Relaxed structures: Fm-3m Pd(100) on Fd-3m C(100)

8 cells of Pd(100) on 9 of C(100), with [010] along [011]; the film is strained by −3.1% and −3.1% in the plane and +4.5% along its normal. The learned potential PET-MAD placed the film on the substrate, for up to three pairs of terminations. DFT then relaxed up to 6 Å on each side of the interface, with the rest of the substrate held and the rest of the film rigid, and the same atoms of each slab alone.

The interface (C144H18Pd48), relaxed in r2SCAN+rVV10:
210
Lattice="7.5494 0 0 0 7.5494 0 0 0 40.32" pbc="T T F"
H 2.271 1.26 7.062
H 4.787 1.26 7.062
H 7.304 1.26 7.062
H 2.271 3.776 7.062
H 4.787 3.776 7.062
H 7.304 3.776 7.062
H 2.271 6.293 7.062
H 4.787 6.293 7.062
H 7.304 6.293 7.062
H 1.154 1.255 7.827
H 3.671 1.255 7.827
H 6.187 1.255 7.827
H 1.154 3.772 7.827
H 3.671 3.772 7.827
H 6.187 3.772 7.827
H 1.154 6.288 7.827
H 3.671 6.288 7.827
H 6.187 6.288 7.827
C 0.148 1.259 8.079
C 2.665 1.259 8.079
C 5.181 1.259 8.079
C 0.148 3.775 8.079
C 2.665 3.775 8.079
C 5.181 3.775 8.079
C 0.148 6.292 8.079
C 2.665 6.292 8.079
C 5.181 6.292 8.079
C 2.511 0.001 8.914
C 5.028 0.001 8.914
C 7.544 0.001 8.914
C 2.511 2.517 8.914
C 5.028 2.517 8.914
C 7.544 2.517 8.914
C 2.511 5.034 8.914
C 5.028 5.034 8.914
C 7.544 5.034 8.914
C 1.256 0 9.813
C 3.773 0 9.813
C 6.289 0 9.813
C 1.256 2.517 9.813
C 3.773 2.517 9.813
C 6.289 2.517 9.813
C 1.256 5.033 9.813
C 3.773 5.033 9.813
C 6.289 5.033 9.813
C 1.259 1.258 10.697
C 3.775 1.258 10.697
C 6.292 1.258 10.697
C 1.259 3.775 10.697
C 3.775 3.775 10.697
C 6.292 3.775 10.697
C 1.259 6.291 10.697
C 3.775 6.291 10.697
C 6.292 6.291 10.697
C 0 1.258 11.585
C 2.516 1.258 11.585
C 5.033 1.258 11.585
C 0 3.774 11.585
C 2.516 3.774 11.585
C 5.033 3.774 11.585
C 0 6.291 11.585
C 2.516 6.291 11.585
C 5.033 6.291 11.585
C 0 0 12.47
C 2.517 0 12.47
C 5.033 0 12.47
C 0 2.517 12.47
C 2.517 2.517 12.47
C 5.033 2.517 12.47
C 0 5.033 12.47
C 2.517 5.033 12.47
C 5.033 5.033 12.47
C 1.258 0 13.36
C 3.775 0 13.36
C 6.291 0 13.36
C 1.258 2.517 13.36
C 3.775 2.517 13.36
C 6.291 2.517 13.36
C 1.258 5.033 13.36
C 3.775 5.033 13.36
C 6.291 5.033 13.36
C 1.258 1.258 14.25
C 3.775 1.258 14.25
C 6.291 1.258 14.25
C 1.258 3.775 14.25
C 3.775 3.775 14.25
C 6.291 3.775 14.25
C 1.258 6.291 14.25
C 3.775 6.291 14.25
C 6.291 6.291 14.25
C 0 1.258 15.14
C 2.517 1.258 15.14
C 5.033 1.258 15.14
C 0 3.775 15.14
C 2.517 3.775 15.14
C 5.033 3.775 15.14
C 0 6.291 15.14
C 2.517 6.291 15.14
C 5.033 6.291 15.14
C 0 0 16.029
C 2.517 0 16.029
C 5.033 0 16.029
C 0 2.517 16.029
C 2.517 2.517 16.029
C 5.033 2.517 16.029
C 0 5.033 16.029
C 2.517 5.033 16.029
C 5.033 5.033 16.029
C 1.258 0 16.919
C 3.775 0 16.919
C 6.291 0 16.919
C 1.258 2.517 16.919
C 3.775 2.517 16.919
C 6.291 2.517 16.919
C 1.258 5.033 16.919
C 3.775 5.033 16.919
C 6.291 5.033 16.919
C 1.264 1.26 17.791
C 3.773 1.259 17.838
C 6.28 1.262 17.799
C 1.264 3.773 17.792
C 3.777 3.773 17.838
C 6.279 3.771 17.799
C 1.271 6.291 17.793
C 3.782 6.291 17.838
C 6.284 6.291 17.795
C 7.545 1.263 18.626
C 7.545 3.769 18.625
C 0.003 6.291 18.619
C 2.507 1.26 18.729
C 2.509 3.773 18.728
C 2.523 6.288 18.738
C 5.045 6.29 18.749
C 5.037 1.262 18.752
C 5.038 3.771 18.755
C 0.008 0.007 19.45
C 0.007 5.025 19.449
C 7.536 2.516 19.482
C 2.496 0.003 19.637
C 2.469 2.517 19.625
C 2.498 5.027 19.641
C 5.075 0.005 19.659
C 5.044 2.515 19.682
C 5.074 5.028 19.662
C 1.178 0.003 20.434
C 1.161 2.515 20.449
C 1.177 5.027 20.433
C 6.409 0.004 20.461
C 6.38 2.517 20.513
C 6.41 5.027 20.46
C 3.792 0.012 20.6
C 3.699 2.515 20.577
C 3.793 5.02 20.603
C 0.779 6.29 21.174
C 6.831 6.29 21.215
C 6.781 1.242 21.285
C 0.836 1.254 21.255
C 0.837 3.777 21.255
C 6.781 3.79 21.285
C 3.808 6.291 21.385
C 3.664 1.276 21.461
C 3.663 3.754 21.46
Pd 2.184 0.765 22.865
Pd 2.184 4.266 22.866
Pd 5.939 0.607 23.06
Pd 4.199 2.515 23.103
Pd 5.939 4.424 23.061
Pd 0.314 6.29 23.147
Pd 3.99 6.29 23.24
Pd 0.222 2.515 23.278
Pd 2.155 6.29 25.147
Pd 0.295 0.629 25.176
Pd 4.03 0.677 25.153
Pd 2.163 2.515 25.176
Pd 5.946 2.515 25.248
Pd 0.295 4.402 25.176
Pd 4.03 4.354 25.153
Pd 5.923 6.29 25.153
Pd 2.169 0.628 27.228
Pd 5.928 0.61 27.227
Pd 4.046 2.515 27.246
Pd 2.169 4.403 27.228
Pd 5.928 4.421 27.227
Pd 0.287 6.29 27.208
Pd 4.042 6.29 27.209
Pd 0.277 2.515 27.259
Pd 0.273 0.628 29.277
Pd 4.048 0.628 29.277
Pd 2.16 2.515 29.277
Pd 5.935 2.515 29.277
Pd 0.273 4.402 29.277
Pd 4.048 4.402 29.277
Pd 2.16 6.29 29.277
Pd 5.935 6.29 29.277
Pd 2.156 0.622 31.305
Pd 5.931 0.622 31.305
Pd 0.269 2.509 31.305
Pd 4.043 2.509 31.305
Pd 2.156 4.396 31.305
Pd 5.931 4.396 31.305
Pd 0.269 6.284 31.305
Pd 4.043 6.284 31.305
Pd 0.268 0.622 33.324
Pd 4.042 0.622 33.324
Pd 2.155 2.509 33.324
Pd 5.93 2.509 33.324
Pd 0.268 4.396 33.324
Pd 4.042 4.396 33.324
Pd 2.155 6.284 33.324
Pd 5.93 6.284 33.324

The strained slab of Fm-3m Pd(100) alone (Pd48), relaxed in r2SCAN+rVV10:
48
Lattice="7.5494 0 0 0 7.5494 0 0 0 24" pbc="T T F"
Pd 2.183 0.626 6.876
Pd 5.958 0.624 6.876
Pd 0.295 2.512 6.876
Pd 4.071 2.512 6.876
Pd 2.183 4.399 6.876
Pd 5.958 4.401 6.876
Pd 0.297 6.287 6.876
Pd 4.069 6.287 6.877
Pd 0.296 0.625 8.909
Pd 4.071 0.625 8.909
Pd 2.183 2.512 8.909
Pd 5.958 2.512 8.908
Pd 0.296 4.399 8.909
Pd 4.071 4.4 8.909
Pd 2.183 6.287 8.909
Pd 5.958 6.287 8.909
Pd 2.183 0.626 10.965
Pd 5.958 0.625 10.965
Pd 0.295 2.512 10.965
Pd 4.071 2.512 10.965
Pd 2.183 4.399 10.965
Pd 5.958 4.4 10.965
Pd 0.296 6.287 10.965
Pd 4.07 6.287 10.965
Pd 0.296 0.625 13.008
Pd 4.07 0.625 13.008
Pd 2.183 2.512 13.008
Pd 5.958 2.512 13.008
Pd 0.296 4.399 13.008
Pd 4.07 4.399 13.008
Pd 2.183 6.287 13.008
Pd 5.958 6.287 13.008
Pd 2.179 0.619 15.035
Pd 5.953 0.619 15.035
Pd 0.291 2.506 15.035
Pd 4.066 2.506 15.035
Pd 2.179 4.393 15.035
Pd 5.953 4.393 15.035
Pd 0.291 6.281 15.035
Pd 4.066 6.281 15.035
Pd 0.29 0.619 17.054
Pd 4.065 0.619 17.054
Pd 2.177 2.506 17.054
Pd 5.952 2.506 17.054
Pd 0.29 4.393 17.054
Pd 4.065 4.393 17.054
Pd 2.177 6.281 17.054
Pd 5.952 6.281 17.054
